Relaxed point defects in TaMg2Ag3O6 (C2/m)

Each is one defect in a periodic cell, named by the atoms that it adds and removes. Nearby atoms may have rearranged, and its site needn't be the most stable one. Unless it was free, the lattice is the bulk crystal's, which may come from another functional.

Ta in place of one O atom (Ag18Mg12O35Ta7, charge +1), loosely relaxed in r2SCAN:
72
Lattice="7.1325 0 -6.2351 -5.3477 9.2527 0 8.9106 0 6.2352" pbc="T T T"
O 6.28 1.536 -5.231
O 3.595 6.061 -5.205
Ag 3.554 9.242 -3.659
Ag 6.383 1.758 -3.239
Ag 0.991 7.429 -3.23
Ag 3.537 3.082 -3.069
Ag 8.914 3.166 -3.108
Ag 6.23 4.628 -3.099
Ag 3.562 6.13 -3.123
Ag 6.077 7.456 -2.912
O 6.216 1.801 -1.186
O 0.864 7.454 -1.175
Ta 0.181 9.251 -1.202
O 9.001 0.013 -1.116
O 3.541 3.162 -0.998
O 8.896 3.194 -1.031
O 0.958 4.549 -1.031
O 11.643 4.61 -1.018
O 6.296 4.723 -1.019
O -1.815 6.068 -1.003
O 3.54 6.086 -1.041
O 8.86 6.137 -1.004
O -1.74 9.248 -1.03
O 0.922 1.385 -0.923
O 11.516 1.519 -0.882
O 6.171 7.762 -0.874
O 8.952 9.242 -0.789
Mg 8.032 1.616 -0.074
Mg 2.685 7.673 -0.083
Ta 10.574 0.017 0.002
Mg 2.692 1.629 -0.003
Mg 0.004 3.06 -0.012
Mg 5.344 3.207 0.009
Ta 13.357 4.558 0.007
Ta 2.653 4.658 0.025
Ta 8.013 4.663 0.004
Mg -0.021 6.056 0.009
Mg 10.701 6.137 -0.003
Mg -2.66 7.6 -0.003
Mg 13.304 1.538 0.123
Mg 10.656 3.092 0.102
Mg 5.321 6.199 0.106
Mg 7.953 7.699 0.129
Ta 10.619 9.229 0.062
O 6.881 0.011 0.418
O 1.812 3.167 1.049
O 7.143 3.159 0.998
O 1.779 6.127 1.007
O 9.849 7.683 1.011
O 12.343 0.002 1.089
O 9.738 1.482 1.088
O 12.488 3.154 1.098
O -0.976 4.573 1.054
O 9.713 4.63 1.064
O 4.353 4.672 1.076
O 7.147 6.088 1.103
O 4.381 7.796 1.084
O 4.408 1.702 1.155
O -0.944 7.564 1.153
Ta 5.203 0.007 1.433
Ag 7.095 2.95 3.102
Ag 9.768 4.518 3.133
Ag 4.423 4.73 3.148
Ag 1.734 6.327 3.124
Ag 6.918 9.245 3.118
Ag 9.693 1.485 3.186
Ag 7.111 6.119 3.164
Ag 4.34 7.768 3.178
Ag 4.326 1.866 3.319
Ag 6.92 0.013 3.357
O 7.067 3.102 5.218
O 4.479 7.831 5.303

Ta in place of one O atom (Ag18Mg12O35Ta7, charge +3), loosely relaxed in r2SCAN:
72
Lattice="7.1325 0 -6.2351 -5.3477 9.2527 0 8.9106 0 6.2352" pbc="T T T"
O 6.241 1.459 -5.254
O 3.659 6.139 -5.249
Ag 6.19 1.584 -3.22
Ag 0.86 7.599 -3.22
Ag 3.219 9.244 -3.24
Ag 9.011 2.961 -3.139
Ag 3.563 3.141 -3.12
Ag 6.246 4.478 -3.131
Ag 0.954 4.618 -3.127
Ag 3.678 6.294 -3.135
Ag 6.66 7.136 -2.798
O 6.194 1.609 -1.152
O 14.185 -0.001 -1.063
O 3.614 3.188 -1.058
O 6.319 4.678 -1.064
O -1.742 6.041 -1.071
O 8.872 6.143 -1.051
O 0.846 7.634 -1.149
O -1.769 9.251 -1.054
O 8.92 0.013 -0.968
O 0.868 1.406 -0.957
O 8.885 3.159 -1.046
O 0.99 4.558 -1.048
O 11.67 4.651 -1.038
O 3.53 6.106 -1.038
O 11.448 1.511 -0.891
O 6.099 7.774 -0.875
Ta 0.144 9.249 -0.479
Mg -2.675 7.57 -0.271
Mg 2.674 1.668 -0.247
Ta 10.435 9.245 -0.154
Ta 10.596 0.018 0.041
Mg 8.034 1.585 0.031
Mg 0.013 3.063 0.017
Mg 5.375 3.187 -0.017
Ta 2.685 4.65 -0.011
Ta 8.04 4.64 -0.044
Ta 13.368 4.592 0.002
Mg 0.015 6.059 -0.031
Mg 10.706 6.169 0.023
Mg 2.687 7.69 0.028
Mg 13.26 1.557 0.075
Mg 10.649 3.101 0.082
Mg 5.319 6.184 0.094
Mg 7.908 7.691 0.092
O 1.521 9.25 0.835
O 4.409 1.382 0.984
O 1.872 3.109 0.995
O 7.145 3.152 0.996
O -0.948 4.594 1.035
O 9.726 4.662 1.037
O 1.789 6.108 1.006
O 7.158 6.071 1.045
O -0.942 7.845 0.965
O 9.807 7.783 0.982
O 12.375 0.009 1.07
O 9.758 1.507 1.13
O 12.498 3.178 1.056
O 4.381 4.624 1.06
O 4.403 7.774 1.129
Ta -1.497 9.231 2.057
Ag 1.402 9.248 3.011
Ag 12.438 0.008 3.1
Ag 7.345 3.157 3.091
Ag 4.5 4.79 3.123
Ag 1.967 6.089 3.096
Ag 7.168 6.135 3.099
Ag 9.781 1.516 3.18
Ag 4.414 7.782 3.173
Ag 4.876 2.112 3.409
O 7.075 3.112 5.192
O 4.426 7.83 5.271

Ta in place of one O atom (Ag18Mg12O35Ta7, charge +5), loosely relaxed in r2SCAN:
72
Lattice="7.1325 0 -6.2351 -5.3477 9.2527 0 8.9106 0 6.2352" pbc="T T T"
Ta 4.484 4.597 -6.2
O 6.262 1.382 -5.264
O 3.667 6.15 -5.225
Ag 8.58 0.002 -3.394
Ag 6.125 1.39 -3.204
Ag 0.887 7.612 -3.198
Ag 8.951 3.026 -3.12
Ag 3.541 3.088 -3.072
Ag 6.245 4.152 -3.143
Ag 0.934 4.634 -3.094
Ag 3.625 6.193 -3.122
Ag 6.433 6.57 -2.327
O 5.934 8.575 -1.959
O 8.836 9.236 -1.16
O 6.13 1.557 -1.091
O 0.842 7.66 -1.102
O 8.835 0.09 -1.034
O 0.918 1.419 -0.973
O 11.487 1.7 -0.966
O 3.599 3.127 -0.992
O 8.848 3.221 -1.042
O 0.989 4.56 -1.022
O 6.3 4.677 -1.032
O 11.68 4.696 -1
O -1.724 6.042 -1.046
O 3.576 6.052 -1.015
O 8.838 6.188 -1.026
O -1.75 9.234 -1.007
Ta 0.101 9.212 -0.331
Mg -2.658 7.569 -0.229
Ta 10.531 0.213 -0.094
Mg 2.704 1.609 -0.094
Mg 7.963 1.622 -0.006
Mg 13.266 1.578 0.022
Mg 0.008 3.045 0.023
Mg 5.363 3.174 -0.007
Ta 2.653 4.611 0.011
Ta 8.056 4.651 0.017
Mg 0.027 6.058 0.031
Mg 10.743 6.205 0.021
Mg 2.72 7.686 -0.046
Mg 10.684 3.211 0.065
Mg 8.053 7.696 0.184
Mg 5.254 6.057 0.256
O 4.57 7.821 0.878
O 1.579 9.247 0.934
O 6.961 9.201 0.866
O 9.769 1.565 1.035
O 1.842 3.084 1.036
O 7.13 3.183 1.029
O -0.936 4.559 1.046
O 1.842 6.118 1.031
O 7.111 6.158 1.016
O 9.911 7.842 0.982
O 12.513 3.179 1.096
O 4.345 4.546 1.136
O 9.714 4.716 1.066
O -0.888 7.757 1.084
O 4.397 1.207 1.226
Ta -1.321 8.981 2.422
Ag 7.051 0.027 2.986
Ag 4.512 7.799 3.023
Ag 7.062 9.219 3.025
Ag 9.83 1.561 3.141
Ag 7.269 3.162 3.124
Ag 1.902 6.192 3.114
Ag 7.166 6.158 3.111
Ag 4.458 4.872 3.181
Ag 4.685 2.221 3.272
O 7.084 3.108 5.203
O 4.456 7.834 5.185
Ta 8.692 0.002 5.96

Ta in place of one O atom (Ag18Mg12O35Ta7, charge +7), loosely relaxed in r2SCAN:
72
Lattice="7.1325 0 -6.2351 -5.3477 9.2527 0 8.9106 0 6.2352" pbc="T T T"
O 6.338 1.361 -5.185
O 3.663 6.115 -5.209
Ag 8.999 3.017 -3.153
Ag 3.543 3.083 -3.163
Ag 6.294 3.925 -3.155
Ag 3.491 6.163 -3.155
Ag 6.301 6.417 -3.174
Ag 6.106 1.253 -3.085
Ag 0.974 4.647 -3.146
Ag 0.771 7.606 -3.108
Ag 3.228 9.104 -3.116
Ta 6.034 9.241 -3.114
O 11.342 1.253 -1.593
O 6.021 8.012 -1.549
O 14.171 0.016 -1.148
O 3.615 3.165 -1.055
O 8.856 3.196 -1.093
O 1.023 4.524 -1.078
O 6.346 4.685 -1.128
O 11.689 4.687 -1.074
O -1.743 6.045 -1.069
O 3.481 6.126 -1.083
O 8.899 6.206 -1.055
O 8.829 0.032 -1.013
O 0.911 1.4 -0.974
O 6.04 1.485 -0.928
O 0.692 7.733 -0.932
O -1.783 9.235 -0.868
Mg 2.724 1.659 -0.139
Mg 5.407 3.249 -0.079
Ta 8.038 4.699 -0.052
Mg 0.043 5.975 -0.081
Mg 5.302 6.149 -0.071
Mg -2.622 7.553 -0.14
Ta 10.548 0.043 0.022
Mg 7.966 1.631 -0.016
Mg 13.351 1.575 0.046
Mg 0.035 3.033 0.022
Mg 10.633 3.222 -0.038
Ta 2.693 4.628 0.002
Mg 10.727 6.2 0.029
Mg 2.62 7.676 0.001
Mg 7.992 7.707 0.031
Ta -0.022 9.227 -0.001
O 12.32 0.024 0.861
O 9.868 1.558 0.946
O 7.097 6.188 0.942
O 1.874 3.086 1.021
O 12.44 3.106 0.954
O 7.174 3.222 1.013
O -0.967 4.541 1.023
O 4.393 4.673 1.026
O 9.71 4.711 1.027
O 1.793 6.079 1.026
O 4.509 7.781 0.952
O 9.9 7.864 1.031
O 7.012 0.015 1.062
O 4.277 1.207 1.516
O -1.024 8.01 1.508
Ag 7.074 0.038 3.049
Ag 4.894 2.739 3.02
Ag 9.91 1.613 3.112
Ag 7.459 3.196 3.104
Ag 4.456 5.207 3.1
Ag 1.861 6.167 3.107
Ag 7.148 6.184 3.052
Ag 4.496 7.942 3.107
Ag 7.078 9.24 3.103
O 7.107 3.076 5.183
O 4.491 7.852 5.262
Ta 3.336 9.248 5.992
Ta 6.253 4.572 6.2

Ta in place of one O atom (Ag18Mg12O35Ta7, charge -1), loosely relaxed in r2SCAN:
72
Lattice="7.1325 0 -6.2351 -5.3477 9.2527 0 8.9106 0 6.2352" pbc="T T T"
Ta 1.717 9.237 -6.14
O 3.628 6.085 -5.257
O 6.274 1.551 -5.195
Ag 3.694 9.125 -3.852
Ag 1.109 7.477 -3.295
Ag 6.325 1.673 -3.183
Ag 8.862 3.139 -3.101
Ag 6.252 4.792 -3.127
Ag 3.684 6.213 -3.129
Ag 3.571 3.124 -3.044
Ag 5.983 7.792 -2.814
O 1.071 7.399 -1.297
O 3.492 0.133 -1.057
O 6.138 1.666 -1.14
O 0.991 4.493 -1.065
O -1.85 6.01 -1.099
Ta 0.078 9.122 -1.078
O 3.558 3.142 -0.972
O 8.882 3.109 -1.029
O 11.627 4.568 -1.008
O 6.284 4.665 -1.015
O 3.589 6.051 -1.008
O 8.865 6.089 -1.031
O 3.676 9.249 -1.041
O 0.896 1.399 -0.887
O 11.513 1.49 -0.805
O 6.165 7.721 -0.698
O 8.938 9.242 -0.734
Mg 0.037 6.038 -0.15
Ta 8.015 4.626 -0.061
Mg -2.633 7.615 -0.098
Mg 2.689 7.649 -0.093
Mg 7.994 1.533 -0.028
Mg 2.681 1.642 0.033
Mg 0.001 3.065 0.012
Mg 5.344 3.151 0.032
Ta 13.367 4.567 0.015
Ta 2.67 4.658 0.034
Mg 10.701 6.114 -0.025
Mg 10.65 3.058 0.133
Mg 5.324 6.149 0.145
Ta 5.218 9.229 0.088
Mg 13.307 1.537 0.16
Mg 7.964 7.672 0.156
O -0.709 7.757 0.421
O 1.501 9.16 0.481
O 7.155 3.124 0.983
O -0.95 4.622 1.002
O 9.711 4.602 1.035
O 1.78 6.089 0.981
O 9.837 7.637 0.968
O 9.728 1.475 1.147
O 1.797 3.171 1.068
O 12.492 3.167 1.119
O 4.361 4.64 1.103
O 7.168 6.03 1.085
O 4.341 7.754 1.142
O 7.029 9.251 1.127
O 4.375 1.766 1.282
Ta 5.144 0.052 1.498
Ag 12.279 0.059 3.127
Ag 7.075 2.969 3.105
Ag 9.795 4.524 3.102
Ag 7.124 6.09 3.11
Ag 1.465 6.627 3.086
Ag 9.667 1.503 3.231
Ag 4.404 4.717 3.168
Ag 4.268 7.77 3.212
Ag 6.934 0.176 3.397
Ag 4.294 1.889 3.419
O 7.068 3.084 5.241
O 4.468 7.838 5.309

Ta in place of one O atom (Ag18Mg12O35Ta7, charge -3), loosely relaxed in r2SCAN:
72
Lattice="7.1325 0 -6.2351 -5.3477 9.2527 0 8.9106 0 6.2352" pbc="T T T"
Ta 1.721 9.235 -6.12
O 3.615 6.064 -5.27
O 6.263 1.565 -5.22
Ag 3.588 9.199 -3.728
Ag 1.11 7.488 -3.288
Ag -1.25 9.102 -3.266
Ag 6.351 1.617 -3.17
Ag 3.596 2.963 -3.068
Ag 8.802 3.126 -3.107
Ag 6.248 4.852 -3.145
Ag 3.622 6.158 -3.129
Ag 5.828 7.743 -2.852
O 1.096 7.386 -1.256
O 6.172 1.618 -1.096
O 0.997 4.481 -1.08
O -1.838 5.985 -1.095
O 8.879 6.08 -1.053
O 8.86 3.11 -1.028
O 3.564 3.156 -0.993
O 6.281 4.645 -1.014
O 11.617 4.571 -1.034
O 3.579 6.073 -0.988
Ta 0.058 9.069 -1.014
O 3.628 9.245 -1.022
O 0.906 1.394 -0.885
O 3.475 0.094 -0.765
O 11.459 1.51 -0.83
O 6.128 7.719 -0.731
O 8.956 9.238 -0.746
Ta 8.01 4.641 -0.077
Mg 0.056 6.009 -0.144
Mg -2.595 7.608 -0.068
Mg 7.957 1.517 -0.002
Mg 2.692 1.664 0.036
Mg 0.001 3.052 -0.008
Mg 5.363 3.133 0.006
Ta 13.367 4.568 -0.001
Ta 2.687 4.654 0.025
Mg 10.703 6.117 -0.05
Mg 2.665 7.666 -0.026
Mg 13.284 1.542 0.107
Mg 10.629 3.058 0.121
Mg 5.321 6.157 0.131
Mg 7.945 7.687 0.098
Ta 5.215 9.236 0.093
O -0.66 7.678 0.49
O 1.472 9.166 0.605
O 9.838 7.624 0.937
O 12.3 0.056 1.033
O 7.166 3.15 0.998
O -0.953 4.586 0.973
O 9.721 4.607 1.026
O 1.795 6.048 1.001
O 7.167 6.05 1.048
O 9.694 1.48 1.15
O 1.79 3.178 1.057
O 12.482 3.16 1.087
O 4.38 4.642 1.086
O 4.397 1.82 1.219
O 4.344 7.754 1.163
Ta 5.024 0.06 1.524
Ag 7.065 3.031 3.096
Ag 9.823 4.521 3.089
Ag 4.422 4.742 3.147
Ag 7.173 6.238 3.099
Ag 1.33 6.808 3.065
Ag 9.728 1.474 3.236
Ag 4.35 7.783 3.235
Ag 6.798 0.291 3.415
Ag 4.213 1.944 3.388
O 7.062 3.071 5.217
O 4.499 7.842 5.332

Ta in place of one O atom (Ag18Mg12O35Ta7, charge +2, atomic moments summing to 0.7 μB), loosely relaxed in r2SCAN:
72
Lattice="7.1325 0 -6.2351 -5.3477 9.2527 0 8.9106 0 6.2352" pbc="T T T"
O 6.222 1.515 -5.278
O 3.573 6.071 -5.193
Ag 3.509 9.244 -3.628
Ag 6.44 1.713 -3.24
Ag 1.067 7.499 -3.235
Ag 3.57 3.069 -3.084
Ag 8.89 3.155 -3.093
Ag 6.217 4.619 -3.104
Ag 3.545 6.109 -3.109
Ag 5.991 7.511 -2.957
Ta -0.037 9.249 -1.381
O 6.238 1.594 -1.094
O 0.891 7.653 -1.086
O 3.472 0 -0.976
O 8.938 0.008 -1.021
O 3.535 3.151 -1.001
O 8.867 3.162 -1.013
O 0.954 4.596 -1.033
O 11.636 4.627 -1.018
O 6.285 4.657 -1.023
O -1.808 6.1 -1.005
O 3.515 6.099 -1.025
O 8.836 6.115 -1.031
O 8.904 9.245 -0.98
O 0.899 1.411 -0.93
O 11.47 1.526 -0.925
O 6.123 7.74 -0.921
Ta 10.591 0.01 -0.005
Mg 2.654 1.639 0.027
Mg 8.045 1.576 -0.001
Mg 13.272 1.552 0.039
Mg -0.018 3.078 -0.017
Mg 5.339 3.164 0.012
Ta 7.999 4.642 0.008
Ta 13.346 4.585 0.007
Ta 2.656 4.653 0.023
Mg -0.017 6.089 0.012
Mg 10.676 6.149 -0.01
Mg -2.695 7.604 0.022
Mg 2.697 7.699 -0.006
Mg 7.921 7.686 0.046
Ta 10.53 9.242 -0.005
Mg 10.653 3.098 0.09
Mg 5.316 6.177 0.093
O 7.131 3.126 1.024
O 1.781 6.138 1.029
O 9.786 7.723 0.961
O 7.02 9.251 0.994
O 7.124 0.003 1.082
O 9.79 1.488 1.125
O 4.433 1.634 1.112
O 1.787 3.181 1.055
O 12.495 3.158 1.076
O -0.986 4.592 1.05
O 4.347 4.646 1.073
O 9.698 4.64 1.06
O 7.14 6.078 1.082
O -0.915 7.626 1.113
O 4.436 7.777 1.12
Ta 5.294 0.004 1.458
Ag 6.851 9.252 3.038
Ag 7.085 3.067 3.108
Ag 9.779 4.578 3.13
Ag 4.433 4.685 3.147
Ag 1.734 6.201 3.123
Ag 7.435 0.007 3.205
Ag 9.817 1.591 3.203
Ag 7.138 6.163 3.152
Ag 4.466 7.666 3.195
Ag 4.233 1.785 3.276
O 7.052 3.127 5.191
O 4.458 7.829 5.298

Ta in place of one O atom (Ag18Mg12O35Ta7, charge +4, atomic moments summing to 0.7 μB), loosely relaxed in r2SCAN:
72
Lattice="7.1325 0 -6.2351 -5.3477 9.2527 0 8.9106 0 6.2352" pbc="T T T"
Ta 4.481 4.608 -6.202
O 6.24 1.406 -5.266
O 3.659 6.146 -5.222
Ag 8.586 0.048 -3.501
Ag 6.132 1.373 -3.197
Ag 6.257 4.096 -3.15
Ag 0.895 7.632 -3.181
Ag 8.971 2.99 -3.118
Ag 3.538 3.086 -3.074
Ag 0.934 4.653 -3.098
Ag 3.617 6.227 -3.119
Ag 6.402 6.526 -2.356
O 5.967 8.515 -1.884
O 6.129 1.567 -1.087
O 0.838 7.671 -1.094
O -1.758 9.219 -1.053
O 8.866 9.235 -1.139
O 8.849 0.09 -1.042
O 0.92 1.424 -0.966
O 11.478 1.699 -0.968
O 3.587 3.124 -0.995
O 8.85 3.223 -1.037
O 0.977 4.578 -1.025
O 6.289 4.655 -1.033
O 11.671 4.699 -1
O -1.738 6.047 -1.05
O 3.571 6.059 -1.012
O 8.837 6.184 -1.031
Ta 0.081 9.231 -0.307
Mg -2.643 7.585 -0.193
Ta 10.532 0.201 -0.11
Mg 2.711 1.589 -0.064
Mg 7.965 1.614 -0.01
Mg 13.266 1.577 0.014
Mg 0.005 3.052 0.019
Mg 5.351 3.152 0.005
Ta 2.646 4.609 0.004
Ta 8.047 4.649 0.009
Mg 0.022 6.089 0.037
Mg 10.74 6.209 0.023
Mg 2.71 7.701 -0.048
Mg 10.681 3.204 0.065
Mg 8.048 7.709 0.157
Mg 5.249 6.06 0.254
O 6.954 0 0.919
O 4.566 7.818 0.895
O 6.967 9.205 0.876
O 9.77 1.565 1.039
O 1.832 3.103 1.028
O 7.131 3.185 1.029
O -0.935 4.57 1.046
O 1.847 6.119 1.032
O 7.108 6.165 1.003
O 9.892 7.829 0.994
O 12.512 3.183 1.093
O 4.344 4.544 1.134
O 9.709 4.717 1.062
O -0.844 7.765 1.066
O 4.385 1.168 1.15
Ta -1.292 8.94 2.496
Ag 7.033 0.082 2.993
Ag 4.505 7.792 3.042
Ag 7.064 9.211 3.016
Ag 9.826 1.552 3.145
Ag 7.29 3.177 3.123
Ag 1.896 6.205 3.111
Ag 7.159 6.172 3.105
Ag 4.44 4.856 3.181
Ag 4.73 2.2 3.252
O 7.084 3.118 5.203
O 4.462 7.836 5.208
Ta 8.706 0.006 6.001

Ta in place of one O atom (Ag18Mg12O35Ta7, charge +6, atomic moments summing to 0.7 μB), loosely relaxed in r2SCAN:
72
Lattice="7.1325 0 -6.2351 -5.3477 9.2527 0 8.9106 0 6.2352" pbc="T T T"
Ta 4.495 4.589 -6.208
O 6.281 1.365 -5.274
O 3.684 6.184 -5.224
Ag 6.103 1.391 -3.212
Ag 0.87 7.611 -3.203
Ag 3.21 9.25 -3.195
Ag 8.953 3.026 -3.136
Ag 3.542 3.102 -3.085
Ag 6.245 4.151 -3.147
Ag 0.936 4.635 -3.095
Ag 3.635 6.203 -3.137
Ag 6.471 6.559 -2.328
O 5.93 8.551 -1.921
O 8.803 9.235 -1.183
O 6.115 1.549 -1.088
O 8.847 3.217 -1.059
O -1.707 6.023 -1.06
O 0.834 7.67 -1.1
O 8.837 0.092 -1.016
O 0.913 1.416 -0.985
O 11.482 1.693 -0.966
O 3.613 3.149 -1.012
O 0.999 4.551 -1.022
O 6.309 4.682 -1.043
O 11.692 4.707 -0.998
O 3.574 6.067 -1.03
O 8.849 6.19 -1.029
O -1.767 9.23 -0.998
Mg -2.651 7.545 -0.29
Ta 0.082 9.212 -0.326
Mg 2.711 1.635 -0.156
Ta 10.557 0.219 -0.05
Mg 7.958 1.632 -0.003
Mg 13.268 1.588 0.023
Mg 0.014 3.04 0.024
Mg 5.374 3.195 -0.025
Ta 2.662 4.621 0.005
Ta 8.063 4.654 0.012
Mg 0.033 6.049 0.035
Mg 10.748 6.21 0.023
Mg 2.717 7.685 -0.032
Mg 10.685 3.219 0.055
Mg 8.058 7.693 0.188
Mg 5.26 6.064 0.251
O 6.907 0 0.947
O 4.57 7.823 0.885
O 6.971 9.207 0.877
O 9.763 1.57 1.042
O 1.854 3.064 1.028
O 7.131 3.189 1.025
O -0.933 4.553 1.048
O 1.847 6.116 1.031
O 7.114 6.159 1.008
O 9.93 7.863 0.976
O 12.511 3.184 1.09
O 4.346 4.552 1.131
O 9.717 4.72 1.064
O -0.899 7.744 1.1
O 4.332 1.174 1.25
Ta -1.3 8.95 2.462
Ag 6.999 0.022 2.977
Ag 4.505 7.798 3.022
Ag 7.056 9.216 3.036
Ag 9.825 1.57 3.139
Ag 7.26 3.166 3.12
Ag 7.173 6.147 3.099
Ag 1.922 6.178 3.114
Ag 4.473 4.868 3.179
Ag 4.676 2.213 3.27
O 7.086 3.107 5.203
O 4.453 7.84 5.175
Ta 8.668 0.004 5.919

Ta in place of one Ag atom (Ag17Mg12O36Ta7, charge +4), loosely relaxed in r2SCAN:
72
Lattice="7.1325 0 -6.2351 -5.3477 9.2527 0 8.9106 0 6.2352" pbc="T T T"
O 3.619 6.053 -5.196
O 6.312 1.425 -4.697
Ag 8.91 0.007 -3.111
Ta 6.249 2.34 -3.126
Ag 3.577 3.09 -3.099
Ag 8.901 3.1 -3.138
Ag 6.238 4.951 -3.118
Ag 3.535 6.209 -3.124
Ag 0.877 7.654 -3.123
Ag 6.247 7.813 -3.078
O 6.166 1.448 -1.54
O 11.532 1.472 -1.067
O 3.542 3.146 -1.052
O 8.835 3.119 -1.103
O 0.995 4.623 -1.061
O 6.287 4.577 -1.089
O 8.989 0.026 -1.045
O 14.377 0.053 -0.955
O 11.677 4.559 -1.018
O -1.787 6.055 -1.007
O 3.525 6.109 -1.047
O 8.874 6.081 -1.042
O 0.836 7.765 -1.045
O 6.222 7.765 -1.023
O -1.714 9.222 -1.043
O 0.803 1.458 -0.943
Mg 13.302 1.516 -0.052
Mg 0.056 3.12 -0.1
Mg 2.675 1.527 -0.001
Mg 8.095 1.543 0.045
Mg 10.691 3.037 -0.009
Ta 8.021 4.638 0.021
Ta 2.684 4.683 0.002
Mg 0.023 6.118 -0.025
Mg 10.691 6.087 0.027
Mg 5.34 6.184 -0.005
Mg -2.667 7.648 0.013
Mg 2.671 7.742 -0.037
Mg 8.022 7.709 0.017
Ta 5.346 9.245 0.009
Mg 5.306 3.141 0.088
Ta -0.065 9.12 0.05
O 7.021 0.077 0.95
O 4.549 1.484 0.944
O 12.408 0 1.039
O 7.141 3.108 0.972
O 9.715 4.552 1.015
O 1.812 6.12 1.03
O 7.148 6.072 1.022
O 9.858 7.726 1.033
O 4.471 7.772 1.01
O -3.634 9.216 1.05
O 9.867 1.476 1.065
O 1.812 3.146 1.051
O 12.563 3.102 1.1
O -0.933 4.545 1.089
O 4.365 4.645 1.055
O -0.858 7.726 1.062
Ag 7.144 0.07 3.114
Ag 4.491 1.566 3.072
Ag 7.135 3.059 3.109
Ag 4.459 4.605 3.131
Ag 9.808 4.585 3.099
Ag 7.136 6.14 3.124
Ag 1.818 6.224 3.118
Ag 4.463 7.686 3.078
Ag 7.12 9.228 3.113
Ag 9.78 1.532 3.165
O 4.439 7.699 5.186
O 7.125 3.088 5.253
Ta 6.236 4.599 6.205
Ta 3.633 9.09 6.182

Ta in place of one Ag atom (Ag17Mg12O36Ta7, charge +3, atomic moments summing to 0.8 μB), loosely relaxed in r2SCAN:
72
Lattice="7.1325 0 -6.2351 -5.3477 9.2527 0 8.9106 0 6.2352" pbc="T T T"
O 3.627 6.068 -5.195
O 6.31 1.414 -4.823
Ag 3.576 0.003 -3.125
Ag 8.931 0.007 -3.119
Ta 5.935 2.133 -3.15
Ag 8.901 3.061 -3.132
Ag 3.451 3.158 -3.108
Ag 6.255 4.785 -3.111
Ag 3.556 6.214 -3.118
Ag 0.89 7.678 -3.122
Ag 6.256 7.756 -3.087
O 6.187 1.445 -1.442
O 11.544 1.474 -1.058
O 8.875 3.136 -1.05
O 3.55 3.154 -1.064
O 6.299 4.598 -1.074
O 8.997 0.02 -1.048
O 14.378 0.04 -0.975
O 0.808 1.468 -0.96
O 0.983 4.631 -1.048
O 11.679 4.576 -1.012
O -1.786 6.068 -1.015
O 3.529 6.11 -1.042
O 8.889 6.089 -1.033
O 0.845 7.772 -1.048
O 6.225 7.765 -1.026
O -1.711 9.227 -1.041
Mg 13.322 1.516 -0.052
Mg 0.055 3.114 -0.051
Mg 2.683 1.541 -0.01
Mg 8.083 1.548 0.013
Mg 10.694 3.047 0
Ta 8.043 4.618 0.008
Ta 2.682 4.67 0.024
Mg 0.025 6.132 -0.019
Mg 10.699 6.104 0.034
Mg 5.351 6.18 -0.006
Mg -2.661 7.664 0.009
Mg 2.682 7.735 -0.036
Mg 8.027 7.7 0.017
Ta -0.045 9.147 0.044
Ta 5.352 9.248 0.002
Mg 5.325 3.142 0.069
O 4.556 1.492 0.945
O 7.035 0.068 0.959
O 1.843 3.146 1.017
O 7.146 3.111 0.987
O 4.379 4.646 1.046
O 9.731 4.582 1.042
O 1.815 6.128 1.034
O 7.162 6.074 1.024
O 9.863 7.742 1.038
O 4.483 7.773 1.015
O -3.621 9.226 1.039
O 7.069 9.251 1.033
O 9.865 1.47 1.062
O 12.559 3.108 1.089
O -0.941 4.576 1.085
O -0.847 7.739 1.051
Ag 7.14 0.055 3.11
Ag 4.482 1.567 3.075
Ag 7.129 3.061 3.115
Ag 4.459 4.607 3.13
Ag 9.779 4.621 3.119
Ag 1.814 6.201 3.124
Ag 7.129 6.15 3.116
Ag 4.464 7.683 3.084
Ag 9.766 1.534 3.156
O 4.441 7.715 5.192
O 7.129 3.097 5.255
Ta 6.24 4.612 6.204
Ta 3.631 9.122 6.188

Ta in place of one Mg atom (Ag18Mg11O36Ta7, charge +3), loosely relaxed in r2SCAN:
72
Lattice="7.1325 0 -6.2351 -5.3477 9.2527 0 8.9106 0 6.2352" pbc="T T T"
O 6.33 1.569 -5.213
O 3.594 6.136 -5.213
Ag 8.909 0.034 -3.135
Ag 6.241 1.547 -3.089
Ag 3.564 3.055 -3.118
Ag 8.919 3.074 -3.097
Ag 6.23 4.639 -3.085
Ag 3.572 6.23 -3.127
Ag 0.88 7.705 -3.084
Ag 6.241 7.717 -3.122
O 8.982 0.003 -1.052
O 14.362 0.04 -1.002
O 6.199 1.474 -1.022
O 11.559 1.492 -1.036
O 0.807 1.566 -1.03
O 3.478 3.149 -1.021
O 8.876 3.15 -1.03
O 0.907 4.547 -1.032
O 6.291 4.638 -1.013
O 11.666 4.611 -1.046
O -1.796 6.063 -1.008
O 3.52 6.12 -1.049
O 8.871 6.124 -1.037
O 0.861 7.766 -1.011
O 6.21 7.776 -1.048
O -1.705 9.251 -1.042
Ta 5.362 0.01 0.022
Mg 2.727 1.517 -0.01
Mg 8.025 1.541 -0.002
Mg 13.315 1.509 0.01
Ta 0.003 3.085 -0.01
Mg 5.367 3.066 -0.01
Mg 10.671 3.055 0.003
Ta 8.014 4.623 -0.003
Ta 2.792 4.699 -0.009
Ta 13.258 4.693 0.01
Mg 10.643 6.139 -0.02
Mg 0.002 6.226 0.012
Mg 5.399 6.2 0.005
Mg -2.636 7.736 -0.017
Mg 2.668 7.744 0.013
Mg 7.989 7.705 -0.004
Ta 10.696 9.113 -0.002
Ta 5.335 9.249 -0.025
O 1.689 0.039 0.998
O 4.484 1.494 1.035
O 9.841 1.471 1.019
O 1.72 3.14 1.015
O 7.167 3.145 1.02
O 12.565 3.151 1.02
O -0.91 4.543 1.027
O 4.386 4.617 1.036
O 9.752 4.624 1.01
O 1.8 6.061 1.012
O 7.183 6.106 1.049
O -0.872 7.767 1.037
O 4.487 7.756 1.005
O 7.054 9.245 1.032
O 7.053 0.001 1.055
O 9.843 7.773 1.055
Ag 7.135 0.013 3.138
Ag 4.456 1.544 3.119
Ag 9.802 1.54 3.083
Ag 7.119 3.059 3.088
Ag 4.459 4.604 3.112
Ag 9.814 4.631 3.081
Ag 1.762 6.171 3.111
Ag 7.157 6.161 3.131
Ag 4.461 7.688 3.079
Ag 7.129 9.241 3.111
O 7.189 3.142 5.214
O 4.424 7.76 5.181
